Relaxed structures: P-4m2 AlInAs2(100) [zincblende (110)] on Ibam Ba2ZnAs2(110)

6 cells of AlInAs2(100) on 3 of Ba2ZnAs2(110), with [010] along [1-11]; the film is strained by +2.3% and −1.1% in the plane and −0.6% along its normal. The learned potential PET-MAD placed the film on the substrate, for up to three pairs of terminations. DFT then relaxed up to 6 Å on each side of the interface, with the rest of the substrate held and the rest of the film rigid, and the same atoms of each slab alone.

The interface (36 Al, 120 As, 48 Ba, 36 In and 24 Zn atoms), relaxed in r2SCAN+rVV10:
264
Lattice="3.2715 7.5479 0 -16.3574 7.5479 0 0 0 61.44" pbc="T T F"
Ba -0.005 1.226 6.712
Ba -9.819 8.774 6.712
Ba -3.276 8.774 6.712
As -13.087 8.777 7.381
As -6.545 8.777 7.381
As -0.002 8.777 7.381
Ba -3.274 4.401 8.251
Ba -13.088 11.948 8.251
Ba -6.545 11.948 8.251
As -6.547 3.68 8.686
As -0.004 3.68 8.686
As -9.818 11.228 8.686
Zn -1.694 1.82 9.306
Zn -14.669 9.367 9.302
Zn -11.508 9.368 9.306
Zn -8.126 9.367 9.302
Zn -4.965 9.368 9.306
Zn -1.583 9.367 9.302
As -9.815 7.455 9.767
As -3.272 7.455 9.767
As -13.087 15.003 9.767
Ba -13.088 6.683 10.137
Ba -6.545 6.683 10.137
Ba -0.003 6.683 10.137
As -3.274 2.52 11.154
As -13.088 10.068 11.154
As -6.545 10.068 11.154
Ba 0 2.568 11.953
Ba -9.814 10.116 11.953
Ba -3.271 10.116 11.953
Ba -9.814 5.565 12.64
Ba -3.272 5.565 12.64
Ba -13.086 13.113 12.64
As -6.543 5.617 13.467
As 0 5.617 13.467
As -9.814 13.165 13.467
Ba -13.086 8.892 14.344
Ba -6.543 8.892 14.344
Ba 0 8.892 14.344
As 0 0.643 14.784
As -9.814 8.191 14.784
As -3.272 8.191 14.784
Zn -11.45 6.272 15.359
Zn -8.179 6.272 15.359
Zn -4.907 6.273 15.359
Zn -1.636 6.272 15.359
Zn 1.636 6.273 15.359
Zn -11.45 13.82 15.359
As -3.271 4.354 15.933
As -13.086 11.902 15.933
As -6.543 11.902 15.933
Ba -6.543 3.653 16.373
Ba 0 3.653 16.373
Ba -9.814 11.201 16.373
As -13.086 6.928 17.25
As -6.543 6.928 17.25
As 0 6.928 17.25
Ba -9.814 6.98 18.077
Ba -3.271 6.98 18.077
Ba -13.086 14.528 18.077
Ba -3.271 2.429 18.765
Ba -13.086 9.977 18.765
Ba -6.543 9.977 18.765
As 0 2.481 19.591
As -9.814 10.029 19.591
As -3.272 10.029 19.591
Ba -6.543 5.755 20.468
Ba 0 5.755 20.468
Ba -9.814 13.303 20.468
As -9.814 5.054 20.909
As -3.272 5.054 20.909
As -13.086 12.602 20.909
Zn -4.907 3.136 21.483
Zn -1.636 3.136 21.483
Zn -14.722 10.684 21.483
Zn -11.45 10.684 21.483
Zn -8.179 10.684 21.483
Zn -4.907 10.684 21.483
As -13.086 8.766 22.057
As -6.543 8.766 22.057
As 0 8.766 22.057
Ba 0 0.517 22.498
Ba -9.814 8.065 22.498
Ba -3.272 8.065 22.498
As -6.543 3.791 23.375
As 0 3.792 23.375
As -9.814 11.339 23.375
Ba -3.271 3.844 24.201
Ba -13.086 11.392 24.201
Ba -6.543 11.392 24.201
Ba -13.086 6.84 24.889
Ba -6.543 6.84 24.889
Ba 0 6.841 24.889
As -3.253 6.966 25.79
As -13.02 14.407 25.763
As -9.748 6.805 25.884
Ba -9.799 10.061 26.563
Ba -3.18 10.266 26.573
Ba 0.03 2.551 26.703
As -13.036 9.38 27.007
As -6.566 9.463 26.962
As -3.198 1.937 27.071
Zn 1.655 7.392 27.549
Zn -4.936 7.636 27.572
Zn -1.586 7.614 27.59
Zn -11.539 7.398 27.653
Zn -8.04 7.521 27.706
Zn -14.538 7.467 27.781
As -9.781 12.971 27.976
As -0.048 5.633 28.109
As -6.41 5.659 28.15
Ba -13.095 12.275 28.623
Ba -9.579 4.638 28.736
Ba -3.135 4.961 28.837
As -0.048 0.522 29.431
As -3.329 8.743 29.423
As -9.929 8.083 29.569
Ba 0.159 8.124 30.24
Ba -6.171 7.492 30.674
Ba -12.719 6.531 30.83
As -9.188 6.332 31.581
As -3.988 3.309 31.744
Al -2.761 9.261 31.812
As -7.471 10.156 31.79
As -2.25 6.802 31.931
Al -9.518 8.78 31.929
As -14.303 8.95 31.931
As -12.693 12.558 31.865
Al -13.023 15.041 31.852
Al -14.57 11.213 32.595
Al -3.976 5.447 32.844
Al -7.263 12.307 32.877
As 1.685 7.854 33.837
In -2.361 2.812 33.862
In -7.991 5.085 33.959
In -0.68 6.615 34.039
In -6.208 9.202 34.002
As -3.784 10.144 33.954
As -0.021 4.092 34.137
As -5.742 6.517 34.124
In -13.12 8.183 34.144
As -10.745 9.247 34.051
In -11.448 11.769 34.054
As -9.2 13.124 34.172
As -3.744 3.558 36.041
Al 2.845 7.315 36.041
Al -4.253 6.011 36.117
As -9.15 6.158 36.134
As -2.133 7.331 36.117
Al -9.59 8.598 36.137
Al -2.574 9.764 36.087
As -7.547 9.953 36.127
As -13.011 12.416 36.09
Al 1.266 3.524 36.159
As -14.69 8.634 36.162
Al -7.959 12.421 36.19
In -2.296 2.891 38.181
As 0.012 4.113 38.18
In -7.748 5.407 38.181
As -5.441 6.629 38.18
In -0.66 6.665 38.181
In -13.201 7.923 38.181
As 1.647 7.887 38.18
As -10.893 9.145 38.18
In -6.113 9.181 38.181
As -3.805 10.403 38.18
In -11.565 11.697 38.181
As -9.257 12.919 38.18
Al 1.253 3.532 40.239
As -3.764 3.603 40.239
Al -4.199 6.048 40.239
As -9.216 6.12 40.239
Al 2.889 7.306 40.239
As -2.128 7.378 40.239
As -14.669 8.636 40.239
Al -9.652 8.564 40.239
Al -2.563 9.822 40.239
As -7.58 9.893 40.239
Al -8.016 12.338 40.239
As -13.033 12.409 40.239
In -2.296 2.891 42.298
As 0.012 4.113 42.297
In -7.748 5.407 42.298
As -5.441 6.629 42.297
In -0.66 6.665 42.298
In -13.201 7.923 42.298
As 1.647 7.887 42.297
As -10.893 9.145 42.297
In -6.113 9.181 42.298
As -3.805 10.403 42.297
In -11.565 11.697 42.298
As -9.257 12.919 42.297
Al 1.253 3.532 44.355
As -3.764 3.603 44.356
Al -4.199 6.048 44.355
As -9.216 6.12 44.356
Al 2.889 7.306 44.355
As -2.128 7.378 44.356
As -14.669 8.636 44.356
Al -9.652 8.564 44.355
Al -2.563 9.822 44.355
As -7.58 9.893 44.356
Al -8.016 12.338 44.355
As -13.033 12.409 44.356
In -2.296 2.891 46.415
As 0.012 4.113 46.414
In -7.748 5.407 46.415
As -5.441 6.629 46.414
In -0.66 6.665 46.415
In -13.201 7.923 46.415
As 1.647 7.887 46.414
As -10.893 9.145 46.414
In -6.113 9.181 46.415
As -3.805 10.403 46.414
In -11.565 11.697 46.415
As -9.257 12.919 46.414
Al 1.253 3.532 48.472
As -3.764 3.603 48.473
Al -4.199 6.048 48.472
As -9.216 6.12 48.473
Al 2.889 7.306 48.472
As -2.128 7.378 48.473
As -14.669 8.636 48.473
Al -9.652 8.564 48.472
Al -2.563 9.822 48.472
As -7.58 9.893 48.473
Al -8.016 12.338 48.472
As -13.033 12.409 48.473
In -2.286 2.88 50.504
As 0.035 4.1 50.543
In -7.738 5.396 50.504
As -5.417 6.616 50.543
In -0.65 6.654 50.504
In -13.191 7.912 50.504
As 1.671 7.874 50.543
As -10.87 9.132 50.543
In -6.102 9.17 50.504
As -3.782 10.39 50.543
In -11.555 11.686 50.504
As -9.234 12.906 50.543
As -3.758 3.602 52.591
As -9.21 6.118 52.591
As -2.122 7.376 52.591
As -14.663 8.634 52.591
As -7.575 9.892 52.591
As -13.027 12.408 52.591
Al 1.258 3.534 52.654
Al -4.195 6.05 52.654
Al 2.893 7.308 52.654
Al -9.647 8.566 52.654
Al -2.559 9.824 52.654
Al -8.011 12.34 52.654
In -1.891 2.702 54.15
In -7.343 5.218 54.15
In -0.255 6.476 54.15
In -12.796 7.734 54.15
In -5.707 8.992 54.15
In -11.16 11.508 54.15
As 0.204 4.032 54.816
As -5.249 6.548 54.816
As 1.84 7.806 54.816
As -10.701 9.064 54.816
As -3.613 10.322 54.816
As -9.065 12.838 54.816

The strained slab of P-4m2 AlInAs2(100) [zincblende (110)] alone (36 Al, 72 As and 36 In atoms), relaxed in r2SCAN+rVV10:
144
Lattice="3.2715 7.5479 0 -16.3574 7.5479 0 0 0 38.4" pbc="T T F"
As -3.55 3.427 7.637
As -9.003 5.943 7.637
As -1.914 7.201 7.637
As -14.455 8.459 7.636
As -7.366 9.717 7.636
As -12.819 12.233 7.636
Al -3.732 5.755 8.404
Al -9.184 8.271 8.404
Al -2.096 9.529 8.404
Al -14.637 10.786 8.404
Al -7.549 12.044 8.404
Al -13.001 14.56 8.403
In -2.233 2.78 9.852
In -7.686 5.296 9.853
In -0.597 6.554 9.853
In -13.138 7.812 9.852
In -6.05 9.07 9.852
In -11.502 11.586 9.853
As 0.076 4.006 10.03
As -5.377 6.521 10.03
As 1.711 7.78 10.03
As -10.829 9.038 10.03
As -3.741 10.296 10.03
As -9.194 12.812 10.03
As -3.643 3.463 12.007
As -9.095 5.979 12.007
As -2.007 7.237 12.007
As -14.547 8.495 12.007
As -7.459 9.753 12.007
As -12.912 12.269 12.007
Al 1.353 3.401 12.071
Al -4.099 5.917 12.071
Al 2.989 7.175 12.071
Al -9.551 8.433 12.071
Al -2.463 9.691 12.071
Al -7.916 12.207 12.071
In -2.207 2.77 14.105
As 0.101 3.992 14.104
In -7.659 5.286 14.105
As -5.352 6.508 14.104
In -0.571 6.544 14.105
In -13.112 7.802 14.105
As 1.736 7.766 14.104
As -10.804 9.024 14.104
In -6.024 9.06 14.105
As -3.716 10.282 14.104
In -11.476 11.576 14.105
As -9.168 12.798 14.104
Al 1.342 3.411 16.162
As -3.675 3.482 16.163
Al -4.11 5.927 16.162
As -9.127 5.998 16.163
Al 2.978 7.185 16.162
As -2.039 7.256 16.163
Al -9.562 8.443 16.162
As -14.579 8.514 16.163
Al -2.474 9.701 16.162
As -7.491 9.772 16.163
Al -7.927 12.217 16.162
As -12.944 12.288 16.163
In -2.207 2.77 18.222
As 0.101 3.992 18.221
In -7.659 5.286 18.222
As -5.352 6.508 18.221
In -0.571 6.544 18.222
In -13.112 7.802 18.222
As 1.736 7.766 18.221
As -10.804 9.024 18.221
In -6.024 9.06 18.222
As -3.716 10.282 18.221
In -11.476 11.576 18.222
As -9.168 12.798 18.221
Al 1.342 3.411 20.279
As -3.675 3.482 20.28
Al -4.11 5.927 20.279
As -9.127 5.998 20.28
Al 2.978 7.185 20.279
As -2.039 7.256 20.28
Al -9.562 8.443 20.279
As -14.579 8.514 20.28
Al -2.474 9.701 20.279
As -7.491 9.772 20.28
Al -7.927 12.217 20.279
As -12.944 12.288 20.28
In -2.207 2.77 22.338
As 0.101 3.992 22.337
In -7.659 5.286 22.338
As -5.352 6.508 22.337
In -0.571 6.544 22.338
In -13.112 7.802 22.338
As 1.736 7.766 22.337
As -10.804 9.024 22.337
In -6.024 9.06 22.338
As -3.716 10.282 22.337
In -11.476 11.576 22.338
As -9.168 12.798 22.337
Al 1.342 3.411 24.396
As -3.675 3.482 24.396
Al -4.11 5.927 24.396
As -9.127 5.998 24.396
Al 2.978 7.185 24.396
As -2.039 7.256 24.396
Al -9.562 8.443 24.396
As -14.579 8.514 24.396
Al -2.474 9.701 24.396
As -7.491 9.772 24.396
Al -7.927 12.217 24.396
As -12.944 12.288 24.396
In -2.197 2.759 26.427
In -7.649 5.275 26.427
In -0.561 6.533 26.427
In -13.101 7.791 26.427
In -6.013 9.049 26.427
In -11.466 11.565 26.427
As 0.124 3.979 26.467
As -5.328 6.495 26.467
As 1.76 7.753 26.467
As -10.781 9.011 26.467
As -3.692 10.269 26.467
As -9.145 12.785 26.467
As -3.669 3.481 28.514
As -9.121 5.997 28.514
As -2.033 7.255 28.514
As -14.574 8.513 28.514
As -7.485 9.771 28.514
As -12.938 12.287 28.514
Al 1.347 3.413 28.577
Al -4.106 5.929 28.577
Al 2.983 7.187 28.577
Al -9.558 8.445 28.577
Al -2.47 9.703 28.577
Al -7.922 12.219 28.577
In -1.802 2.581 30.073
In -7.254 5.097 30.073
In -0.166 6.355 30.073
In -12.707 7.613 30.073
In -5.618 8.871 30.073
In -11.071 11.387 30.073
As 0.293 3.911 30.739
As -5.159 6.427 30.739
As 1.929 7.685 30.739
As -10.612 8.943 30.739
As -3.524 10.201 30.739
As -8.976 12.717 30.739

The interface (36 Al, 120 As, 48 Ba, 36 In and 24 Zn atoms), relaxed in r2SCAN+rVV10:
264
Lattice="3.2715 7.5479 0 -16.3574 7.5479 0 0 0 61.44" pbc="T T F"
Ba -0.005 1.226 6.554
Ba -9.819 8.774 6.554
Ba -3.276 8.774 6.554
As -13.087 8.777 7.224
As -6.545 8.777 7.224
As -0.002 8.777 7.224
Ba -3.274 4.401 8.094
Ba -13.088 11.948 8.094
Ba -6.545 11.948 8.094
As -6.547 3.68 8.529
As -0.004 3.68 8.529
As -9.818 11.228 8.529
Zn -1.694 1.82 9.149
Zn -14.669 9.367 9.144
Zn -11.508 9.368 9.149
Zn -8.126 9.367 9.144
Zn -4.965 9.368 9.149
Zn -1.583 9.367 9.144
As -9.815 7.455 9.609
As -3.272 7.455 9.609
As -13.087 15.003 9.609
Ba -13.088 6.683 9.98
Ba -6.545 6.683 9.98
Ba -0.003 6.683 9.98
As -3.274 2.52 10.996
As -13.088 10.068 10.996
As -6.545 10.068 10.996
Ba 0 2.568 11.795
Ba -9.814 10.116 11.795
Ba -3.271 10.116 11.795
Ba -9.814 5.565 12.483
Ba -3.272 5.565 12.483
Ba -13.086 13.113 12.483
As -6.543 5.617 13.309
As 0 5.617 13.309
As -9.814 13.165 13.309
Ba -13.086 8.892 14.186
Ba -6.543 8.892 14.186
Ba 0 8.892 14.186
As 0 0.643 14.627
As -9.814 8.191 14.627
As -3.272 8.191 14.627
Zn -11.45 6.272 15.201
Zn -8.179 6.272 15.201
Zn -4.907 6.273 15.201
Zn -1.636 6.272 15.201
Zn 1.636 6.273 15.201
Zn -11.45 13.82 15.201
As -3.271 4.354 15.775
As -13.086 11.902 15.775
As -6.543 11.902 15.775
Ba -6.543 3.653 16.216
Ba 0 3.653 16.216
Ba -9.814 11.201 16.216
As -13.086 6.928 17.093
As -6.543 6.928 17.093
As 0 6.928 17.093
Ba -9.814 6.98 17.919
Ba -3.271 6.98 17.919
Ba -13.086 14.528 17.919
Ba -3.271 2.429 18.607
Ba -13.086 9.977 18.607
Ba -6.543 9.977 18.607
As 0 2.481 19.434
As -9.814 10.029 19.434
As -3.272 10.029 19.434
Ba -6.543 5.755 20.311
Ba 0 5.755 20.311
Ba -9.814 13.303 20.311
As -9.814 5.054 20.751
As -3.272 5.054 20.751
As -13.086 12.602 20.751
Zn -4.907 3.136 21.325
Zn -1.636 3.136 21.325
Zn -14.722 10.684 21.325
Zn -11.45 10.684 21.325
Zn -8.179 10.684 21.325
Zn -4.907 10.684 21.325
As -13.086 8.766 21.9
As -6.543 8.766 21.9
As 0 8.766 21.9
Ba 0 0.517 22.34
Ba -9.814 8.065 22.34
Ba -3.272 8.065 22.34
As -6.543 3.791 23.217
As 0 3.792 23.217
As -9.814 11.339 23.217
Ba -3.271 3.844 24.044
Ba -13.086 11.392 24.044
Ba -6.543 11.392 24.044
Ba -13.086 6.84 24.731
Ba -6.543 6.84 24.731
Ba 0 6.841 24.731
As -9.745 6.879 25.594
As -3.267 6.906 25.62
As -13.037 14.434 25.573
Ba 0.005 2.619 26.487
Ba -9.773 10.193 26.507
Ba -3.245 10.206 26.462
As -13.099 9.462 26.837
As -6.548 9.497 26.81
As -3.236 1.932 26.914
Zn -11.372 7.356 27.396
Zn -1.609 7.536 27.397
Zn 1.653 7.499 27.389
Zn -4.984 7.573 27.394
Zn -14.66 7.472 27.463
Zn -8.042 7.516 27.481
As -6.471 5.569 27.89
As 0.017 5.629 27.913
As -9.771 13.189 28.104
Ba -13.049 12.444 28.465
Ba -9.719 4.758 28.71
Ba -3.104 4.898 28.782
As -9.774 8.26 29.179
As -3.358 8.322 29.205
As -0.077 0.613 29.346
Ba -12.853 8.511 29.918
Ba 0.055 8.084 30.036
Ba -6.353 7.387 30.394
In 2.943 6.815 31.761
In -2.898 9.158 31.772
As -12.893 11.75 31.788
As -3.852 3.03 31.902
As -8.966 5.668 31.942
In -9.643 8.234 31.864
As -2.032 6.64 32.038
As -7.489 9.723 32.054
As -14.567 8.03 32.417
In 1.276 2.979 32.455
In -7.971 12.18 32.492
In -4.119 5.407 32.721
As 1.25 7.531 33.836
Al -2.589 2.411 33.962
As -11.231 8.891 33.957
As -4.161 10.112 33.95
Al -11.812 11.313 33.986
As -0.521 3.804 34.088
Al -7.97 4.994 34.06
Al -0.853 6.265 34.105
As -5.984 6.483 34.101
Al -6.335 9.004 34.081
As -9.776 12.735 34.191
Al -13.315 7.634 34.352
In 2.643 6.917 36.025
As -3.716 3.077 36.1
In 1.038 3.143 36.131
As -9.182 5.61 36.136
In -4.383 5.65 36.146
In -9.85 8.175 36.083
In -2.773 9.432 36.084
As -13.001 11.911 36.096
As -2.079 6.89 36.161
As -7.543 9.387 36.178
In -8.208 11.912 36.166
As -14.688 8.162 36.277
Al -2.474 2.509 38.19
As -0.403 3.839 38.191
Al -7.927 5.025 38.19
Al -0.839 6.283 38.19
As -5.856 6.355 38.191
Al -13.379 7.541 38.19
As 1.232 7.613 38.191
Al -6.291 8.799 38.19
As -11.308 8.871 38.191
As -4.22 10.129 38.191
Al -11.744 11.315 38.19
As -9.672 12.645 38.191
As -3.716 3.091 40.248
In 1.064 3.127 40.249
As -9.169 5.606 40.248
In -4.388 5.643 40.249
As -2.08 6.865 40.248
In 2.7 6.901 40.249
As -14.621 8.123 40.248
In -9.84 8.159 40.249
As -7.533 9.38 40.248
In -2.752 9.417 40.249
As -12.985 11.896 40.248
In -8.205 11.933 40.249
Al -2.474 2.509 42.306
As -0.403 3.839 42.307
Al -7.927 5.025 42.306
Al -0.839 6.283 42.306
As -5.856 6.355 42.307
Al -13.379 7.541 42.306
As 1.232 7.613 42.307
Al -6.291 8.799 42.306
As -11.308 8.871 42.307
As -4.22 10.129 42.307
Al -11.744 11.315 42.306
As -9.672 12.645 42.307
As -3.716 3.091 44.365
In 1.064 3.127 44.366
As -9.169 5.606 44.365
In -4.388 5.643 44.366
As -2.08 6.865 44.365
In 2.7 6.901 44.366
As -14.621 8.123 44.365
In -9.84 8.159 44.366
As -7.533 9.38 44.365
In -2.752 9.417 44.366
As -12.985 11.896 44.365
In -8.205 11.933 44.366
Al -2.474 2.509 46.423
As -0.403 3.839 46.424
Al -7.927 5.025 46.423
Al -0.839 6.283 46.423
As -5.856 6.355 46.424
Al -13.379 7.541 46.423
As 1.232 7.613 46.424
Al -6.291 8.799 46.423
As -11.308 8.871 46.424
As -4.22 10.129 46.424
Al -11.744 11.315 46.423
As -9.672 12.645 46.424
As -3.716 3.091 48.482
In 1.064 3.127 48.483
As -9.169 5.606 48.482
In -4.388 5.643 48.483
As -2.08 6.865 48.482
In 2.7 6.901 48.483
As -14.621 8.123 48.482
In -9.84 8.159 48.483
As -7.533 9.38 48.482
In -2.752 9.417 48.483
As -12.985 11.896 48.482
In -8.205 11.933 48.483
Al -2.46 2.497 50.513
Al -7.912 5.013 50.513
Al -0.824 6.271 50.513
Al -13.365 7.529 50.513
Al -6.276 8.787 50.513
Al -11.729 11.303 50.513
As -0.38 3.821 50.57
As -5.832 6.337 50.57
As 1.256 7.595 50.57
As -11.284 8.853 50.57
As -4.196 10.111 50.57
As -9.649 12.627 50.57
As -3.738 3.102 52.544
As -9.19 5.618 52.544
As -2.102 6.876 52.544
As -14.643 8.134 52.544
As -7.555 9.392 52.544
As -13.007 11.908 52.544
In 1.039 3.137 52.721
In -4.413 5.653 52.721
In 2.675 6.911 52.721
In -9.865 8.169 52.721
In -2.777 9.427 52.721
In -8.23 11.943 52.721
Al -2.105 2.349 54.179
Al -7.558 4.865 54.179
Al -0.47 6.123 54.179
Al -13.01 7.381 54.179
Al -5.922 8.639 54.179
Al -11.375 11.155 54.179
As -0.285 3.794 54.927
As -5.738 6.31 54.927
As 1.35 7.568 54.927
As -11.19 8.826 54.927
As -4.102 10.084 54.927
As -9.554 12.6 54.927

The strained slab of P-4m2 AlInAs2(100) [zincblende (110)] alone (36 Al, 72 As and 36 In atoms), relaxed in r2SCAN+rVV10:
144
Lattice="3.2715 7.5479 0 -16.3574 7.5479 0 0 0 38.4" pbc="T T F"
As -3.521 3.021 7.655
As -8.974 5.537 7.655
As -1.886 6.795 7.655
As -14.426 8.053 7.655
As -7.338 9.311 7.655
As -12.791 11.827 7.655
In -3.985 5.467 8.307
In -9.437 7.983 8.307
In -2.349 9.241 8.307
In -14.889 10.499 8.307
In -7.801 11.757 8.307
In -13.254 14.273 8.307
Al -2.47 2.527 9.823
Al -7.923 5.043 9.823
Al -0.834 6.301 9.823
Al -13.375 7.559 9.823
Al -6.287 8.817 9.823
Al -11.739 11.333 9.823
As -0.385 3.85 9.877
As -5.838 6.366 9.877
As 1.25 7.623 9.877
As -11.29 8.882 9.877
As -4.202 10.14 9.877
As -9.654 12.655 9.877
As -3.683 3.095 11.937
As -9.135 5.611 11.937
As -2.047 6.869 11.937
As -14.588 8.127 11.937
As -7.5 9.385 11.937
As -12.952 11.901 11.937
In 1.087 3.13 11.961
In -4.365 5.646 11.961
In 2.723 6.904 11.961
In -9.818 8.162 11.961
In -2.729 9.42 11.961
In -8.182 11.936 11.961
Al -2.456 2.519 14.004
As -0.385 3.849 14.005
Al -7.909 5.035 14.004
Al -0.82 6.293 14.004
As -5.837 6.365 14.005
Al -13.361 7.551 14.004
As 1.251 7.623 14.005
Al -6.273 8.809 14.004
As -11.29 8.881 14.005
As -4.202 10.139 14.005
Al -11.725 11.325 14.004
As -9.654 12.655 14.005
As -3.698 3.1 16.062
In 1.083 3.136 16.063
As -9.15 5.616 16.062
In -4.37 5.652 16.063
As -2.062 6.874 16.062
In 2.719 6.91 16.063
As -14.603 8.132 16.062
In -9.822 8.168 16.063
As -7.514 9.39 16.062
In -2.734 9.426 16.063
As -12.967 11.906 16.062
In -8.186 11.942 16.063
Al -2.456 2.519 18.12
As -0.385 3.849 18.121
Al -7.909 5.035 18.12
Al -0.82 6.293 18.12
As -5.837 6.365 18.121
Al -13.361 7.551 18.12
As 1.251 7.623 18.121
Al -6.273 8.809 18.12
As -11.29 8.881 18.121
As -4.202 10.139 18.121
Al -11.725 11.325 18.12
As -9.654 12.655 18.121
As -3.698 3.1 20.179
In 1.083 3.136 20.18
As -9.15 5.616 20.179
In -4.37 5.652 20.18
As -2.062 6.874 20.179
In 2.719 6.91 20.18
As -14.603 8.132 20.179
In -9.822 8.168 20.18
As -7.514 9.39 20.179
In -2.734 9.426 20.18
As -12.967 11.906 20.179
In -8.186 11.942 20.18
Al -2.456 2.519 22.237
As -0.385 3.849 22.238
Al -7.909 5.035 22.237
Al -0.82 6.293 22.237
As -5.837 6.365 22.238
Al -13.361 7.551 22.237
As 1.251 7.623 22.238
Al -6.273 8.809 22.237
As -11.29 8.881 22.238
As -4.202 10.139 22.238
Al -11.725 11.325 22.237
As -9.654 12.655 22.238
As -3.698 3.1 24.296
In 1.083 3.136 24.297
As -9.15 5.616 24.296
In -4.37 5.652 24.297
As -2.062 6.874 24.296
In 2.719 6.91 24.297
As -14.603 8.132 24.296
In -9.822 8.168 24.297
As -7.514 9.39 24.296
In -2.734 9.426 24.297
As -12.967 11.906 24.296
In -8.186 11.942 24.297
Al -2.441 2.507 26.326
Al -7.894 5.023 26.326
Al -0.806 6.281 26.326
Al -13.346 7.539 26.326
Al -6.258 8.797 26.326
Al -11.71 11.313 26.326
As -0.361 3.831 26.384
As -5.814 6.347 26.384
As 1.275 7.605 26.384
As -11.266 8.863 26.384
As -4.178 10.121 26.384
As -9.63 12.637 26.384
As -3.72 3.112 28.358
As -9.172 5.628 28.358
As -2.084 6.886 28.358
As -14.625 8.144 28.358
As -7.536 9.402 28.358
As -12.989 11.918 28.358
In 1.058 3.147 28.534
In -4.395 5.663 28.534
In 2.693 6.921 28.534
In -9.847 8.179 28.534
In -2.759 9.437 28.534
In -8.211 11.953 28.534
Al -2.087 2.358 29.993
Al -7.54 4.875 29.993
Al -0.451 6.133 29.993
Al -12.992 7.391 29.993
Al -5.904 8.649 29.993
Al -11.356 11.164 29.993
As -0.267 3.804 30.741
As -5.719 6.319 30.741
As 1.369 7.577 30.741
As -11.172 8.835 30.741
As -4.083 10.093 30.741
As -9.536 12.609 30.741
